Relaxed structures: Im-3m W(100) on P2/c InNbO4(010)

5 cells of W(100) on 2 of InNbO4(010), with [012] along [101]; the film is strained by +3.2% and −3.0% in the plane and +0.2% along its normal. The learned potential PET-MAD placed the film on the substrate, for up to three pairs of terminations. DFT then relaxed up to 6 Å on each side of the interface, with the rest of the substrate held and the rest of the film rigid, and the same atoms of each slab alone.

The strained slab of Im-3m W(100) alone (W40), relaxed in r2SCAN+rVV10:
40
Lattice="-4.7572 5.1455 0 -4.9411 -5.1455 0 0 0 24" pbc="T T F"
W -4.963 -5.088 6.603
W -3.948 -1.945 6.574
W -6.785 -1.389 6.596
W -2.843 0.648 6.574
W -5.807 1.929 6.632
W -7.741 0.888 8.021
W -3.832 2.953 8.014
W -5.875 -3.229 8.07
W -1.931 -1.194 8.068
W -4.883 -0.106 8.058
W -3.923 -2.187 9.662
W -6.818 -1.167 9.672
W -2.894 0.887 9.661
W -5.787 1.919 9.689
W -4.754 5.006 9.678
W -5.877 -3.224 11.23
W -1.955 -1.162 11.223
W -4.861 -0.14 11.222
W -7.744 0.896 11.225
W -3.828 2.946 11.224
W -3.92 -2.195 12.826
W -6.811 -1.166 12.826
W -2.895 0.892 12.826
W -5.786 1.921 12.826
W -4.761 5.008 12.826
W -5.877 -3.224 14.371
W -1.961 -1.166 14.371
W -4.852 -0.137 14.371
W -7.743 0.892 14.371
W -3.827 2.951 14.371
W -3.918 -2.195 16.02
W -6.809 -1.165 16.02
W -2.893 0.893 16.02
W -5.784 1.922 16.02
W -4.759 5.009 16.02
W -5.869 -3.227 17.418
W -1.953 -1.169 17.418
W -4.844 -0.14 17.418
W -7.735 0.889 17.418
W -3.819 2.948 17.418
